Relaxed structures: amorphous SiO2/HfO2 with an oxide layer of 75% Sc and 25% Eu

Each slab has the added oxide between SiO2 below and HfO2 above. Learned potentials melted, quenched and relaxed it. DFT then relaxed only its middle, for up to 12 steps.

A slab (Eu2Hf24O108Sc6Si24), relaxed in r2SCAN:
164
Lattice="10.5 0 0 0 10.5 0 0 0 29" pbc="T T F"
O 7.371 4.934 5.387
O 4.651 5.591 5.359
O 1.428 1.684 5.635
O 9.384 2.866 5.629
O 2.756 3.813 5.595
O 6.246 7.569 5.574
O 9.777 0.232 5.899
Si 6.162 5.963 5.876
O 4.251 1.66 6.061
Si 10.389 1.69 6.203
O 6.855 2.518 6.239
Si 8.045 3.649 6.216
Si 3.29 5.213 6.178
O 2.093 6.323 6.19
O 6.211 10.37 6.2
Si 2.782 2.344 6.283
O 8.3 8.687 6.347
O 0.492 8.458 6.537
Si 6.706 8.83 6.52
Si 5.757 1.38 6.674
Si 9.676 9.382 6.783
Si 1.117 7.121 7.229
O 6.214 5.723 7.482
O 8.59 4.231 7.655
O 3.717 4.89 7.708
O 10.267 6.33 7.715
O 10.495 1.789 7.835
O 2.528 2.356 7.902
O 6.161 8.542 8.017
O 5.701 1.542 8.287
O 9.468 9.701 8.353
O 0.676 4.146 8.519
Si 9.78 4.975 8.481
Si 5.046 5.304 8.514
O 2.06 7.514 8.5
Si 1.121 2.605 8.676
O 5.621 4.049 9.32
Si 5.219 8.255 9.312
O 3.838 9.129 9.296
O 4.832 6.661 9.379
Si 5.716 2.471 9.633
Si 2.401 8.488 9.75
Si 10.034 9.37 9.805
O 1.148 9.585 9.844
O 9.125 5.279 9.881
O 1.19 2.193 10.243
O 9.784 7.844 10.407
O 4.4 2.199 10.555
O 6.97 2.253 10.668
O 5.987 8.658 10.686
O 9.219 10.329 10.794
Si 9.014 6.473 10.926
O 2.439 7.777 11.168
O 7.47 6.654 11.267
Si 1.263 2.091 11.87
Si 6.383 7.678 11.926
Si 4.131 2.42 12.122
O 9.878 6.025 12.2
Si 7.178 2.318 12.298
O 5.069 6.776 12.312
Si 9.35 0.186 12.365
O 2.761 1.564 12.369
O 0.241 1.003 12.477
O 0.964 3.492 12.611
Eu 0.867 7.788 12.655
O 8.04 1.026 12.778
O 3.829 3.846 12.849
O 5.592 2.123 12.929
O 7.811 3.646 12.932
O 7.063 8.436 13.165
O 9.585 9.351 13.252
O 2.563 6.261 13.72
Si 4.175 6.721 13.653
Sc 9.175 4.96 13.815
Sc 2.115 4.212 14.028
O 4.247 8.271 14.2
O 1.709 9.115 14.318
O 7.797 6.226 14.531
O 10.134 6.946 14.453
Sc 5.146 3.711 14.602
Hf 8.465 8.151 14.592
O 4.942 5.76 14.708
Si 3.076 8.832 15.131
O 0.223 4.421 15.3
O 3.345 3.577 15.563
O 10.389 1.551 15.701
Sc 1.044 0.012 15.818
O 6.616 4.028 15.791
Sc 6.527 6.095 16.047
O 3.242 10.151 16.041
Eu 0.861 6.614 16.162
O 7.217 8.264 16.187
O 10.11 8.939 16.173
O 2.813 7.748 16.363
Hf 0.025 3.019 16.931
O 1.838 2.072 17.351
O 7.947 5.567 17.471
O 5.075 2.483 17.61
O 8.618 2.809 17.63
O 1.547 4.784 17.627
O 4.892 5.099 17.641
Hf 3.366 3.5 17.666
Sc 6.785 3.701 17.801
O 5.107 10.326 17.775
O 8.457 10.479 17.79
O 1.402 9.928 17.881
Hf 3.466 9.07 17.979
Hf 6.793 9.232 17.953
Hf 9.954 9.081 18.165
O 0.142 7.149 18.309
O 5.312 7.846 18.254
O 8.259 8.073 18.89
O 2.945 7.354 19.046
O 10.476 2.244 19.076
Hf 1.6 1.082 19.215
Hf 8.595 1.401 19.232
Hf 8.537 6.145 19.227
Hf 5.109 1.234 19.263
Hf 1.492 5.928 19.303
Hf 4.788 6.203 19.256
O 3.276 2.248 19.388
O 6.819 2.351 19.458
O 3.238 4.891 19.726
O 6.7 5.291 19.723
O 3.286 10.193 19.691
O 10.176 5.078 19.791
O 6.704 10.283 19.771
O 10.217 10.297 19.78
O 1.48 0.971 21.393
O 4.974 0.969 21.387
O 8.483 0.972 21.385
O 1.48 6.219 21.389
O 4.978 6.22 21.389
O 8.481 6.223 21.387
O 1.478 3.697 21.583
O 4.975 3.698 21.578
O 8.477 3.7 21.58
O 1.48 8.946 21.581
O 4.976 8.948 21.585
O 8.48 8.952 21.581
Hf 3.227 4.818 21.874
Hf 6.727 4.817 21.872
Hf 10.227 4.817 21.873
Hf 3.228 10.066 21.878
Hf 6.728 10.065 21.872
Hf 10.231 10.068 21.874
Hf 1.478 2.233 22.975
Hf 4.976 2.232 22.968
Hf 8.477 2.231 22.968
Hf 1.478 7.482 22.972
Hf 4.978 7.481 22.973
Hf 8.479 7.484 22.969
O 3.229 0.943 23.347
O 6.729 0.942 23.338
O 10.228 0.942 23.344
O 3.227 6.192 23.344
O 6.729 6.192 23.341
O 10.228 6.194 23.341
O 3.228 3.384 23.4
O 6.725 3.381 23.394
O 10.225 3.383 23.398
O 3.226 8.633 23.405
O 6.728 8.633 23.398
O 10.228 8.635 23.399

A slab (Eu2Hf24O108Sc6Si24), relaxed in r2SCAN:
164
Lattice="10.5 0 0 0 10.5 0 0 0 29" pbc="T T F"
O 0.847 8.879 5.233
O 0.932 1.259 5.449
O 0.265 6.257 5.56
O 2.784 7.264 5.575
Si 1.23 7.497 6.003
Si 0.783 10.255 6.084
O 1.045 3.868 6.154
O 8.918 4.305 6.222
O 5.348 8.243 6.186
O 4.71 5.647 6.313
Si 4.135 7.156 6.432
Si 10.377 4.962 6.467
Si 1.398 2.364 6.578
O 9.794 10.191 6.681
O 8.168 1.87 6.804
O 2.973 2.084 6.879
O 4.761 0.127 6.97
O 6.418 3.913 7
O 2.071 10.156 7.103
Si 7.937 3.423 7.177
O 7.31 9.97 7.185
Si 5.804 9.42 7.254
Si 8.584 0.428 7.428
Si 3.33 0.616 7.509
Si 5.347 4.935 7.629
O 1.03 7.616 7.633
O 0.608 2.029 7.959
O 10.328 5.417 8.029
O 3.703 7.353 7.991
O 4.253 4.157 8.538
O 5.888 6.121 8.651
O 8.192 3.64 8.751
Si 0.256 6.779 8.798
O 5.713 8.797 8.757
O 9.165 0.664 8.949
Si 4.938 7.411 9.048
O 3.46 0.611 9.116
Si 10.45 1.547 9.329
O 9.564 7.631 9.447
O 1.361 6.434 9.91
O 1.035 0.654 10.124
Si 4.055 3.619 10.065
O 10.14 2.858 10.208
Si 2.577 1.138 10.344
O 2.688 2.746 10.268
Si 8.702 3.576 10.308
O 4.531 7.577 10.612
O 5.242 2.775 10.747
O 3.862 4.96 10.99
O 8.778 5.046 10.962
Si 9.347 8.107 10.997
O 9.735 9.595 11.276
O 7.893 7.524 11.44
O 8.018 2.616 11.541
Si 1.305 6.465 11.515
O 2.926 0.227 11.626
O 6.363 5.373 11.562
Si 7.815 5.967 11.94
O 10.352 7.135 11.949
O 2.327 7.644 12.04
Si 3.932 7.812 12.095
O 1.42 5.05 12.166
Si 4.901 5.217 12.183
Sc 0.633 10.468 12.446
O 1.008 1.848 12.548
Sc 5.75 2.43 12.661
O 4.345 9.112 12.926
O 4.523 6.578 13.024
Si 3.551 0.024 13.147
Si 8.643 2.315 13.07
O 9.219 0.793 13.324
Sc 1.085 3.556 13.388
O 4.928 4.16 13.403
O 4.579 1.17 13.492
O 8.093 5.899 13.522
O 9.576 3.437 13.725
O 7.294 2.363 13.975
O 10.222 9.086 14.064
O 2.227 10.406 14.068
Eu 9.982 6.771 14.354
Si 9.237 10.237 14.624
O 1.307 5.64 14.757
O 7.749 9.757 14.974
Sc 4.971 5.592 15.127
O 1.755 2.935 15.25
Sc 1.679 1.044 15.776
O 9.965 0.52 15.879
Eu 8.105 3.497 15.868
O 5.503 7.387 16.126
O 6.023 4.3 16.199
O 9.924 4.532 16.317
O 9.023 7.37 16.315
Sc 7.275 8.491 16.322
Hf 1.381 4.598 16.356
O 3.578 5.094 16.378
O 3.384 0.706 16.64
O 8.168 2.003 17.56
O 0.75 1.906 17.703
O 0.933 6.153 17.832
Hf 4.762 4.285 17.895
O 0.634 9.371 17.94
O 6.021 9.374 17.855
O 8.563 9.362 17.897
Hf 9.616 0.656 18.015
Hf 9.986 7.677 18.023
O 5.398 2.284 18.08
O 6.166 5.88 18.125
Hf 4.879 7.525 18.098
Hf 4.48 0.395 18.166
O 2.733 3.794 18.495
O 3.472 8.956 18.514
O 3.671 6.125 18.812
Hf 7.07 2.331 19.325
O 8.158 4.013 19.34
O 8.478 7.308 19.297
O 2.939 0.789 19.43
Hf 1.631 2.357 19.396
Hf 1.874 5.705 19.507
Hf 1.831 9.502 19.521
O 8.251 0.659 19.638
Hf 7.253 9.4 19.555
Hf 7.29 5.685 19.708
O 5.791 0.444 19.9
O 0.415 0.579 19.878
O 5.673 4.098 19.9
O 0.917 7.596 19.903
O 5.892 7.714 19.911
O 0.693 4.101 19.963
O 3.981 2.337 21.502
O 9.228 2.336 21.498
O 3.976 5.829 21.504
O 9.225 5.829 21.505
O 3.979 9.328 21.505
O 9.227 9.326 21.503
O 1.254 2.332 21.698
O 6.505 2.331 21.694
O 1.251 5.831 21.707
O 6.502 5.83 21.701
O 1.253 9.328 21.701
O 6.503 9.329 21.698
Hf 0.141 0.581 21.985
Hf 5.391 0.581 21.987
Hf 0.138 4.08 21.991
Hf 5.388 4.08 21.986
Hf 0.138 7.58 21.994
Hf 5.388 7.578 21.988
Hf 2.726 2.331 23.086
Hf 7.975 2.331 23.082
Hf 2.724 5.829 23.09
Hf 7.973 5.829 23.089
Hf 2.724 9.329 23.089
Hf 7.973 9.329 23.086
O 1.578 0.581 23.512
O 4.019 0.582 23.457
O 6.828 0.582 23.512
O 9.267 0.583 23.452
O 1.576 4.079 23.518
O 4.016 4.08 23.46
O 6.826 4.079 23.512
O 9.267 4.079 23.462
O 1.576 7.582 23.521
O 4.016 7.579 23.459
O 6.825 7.581 23.514
O 9.266 7.58 23.464
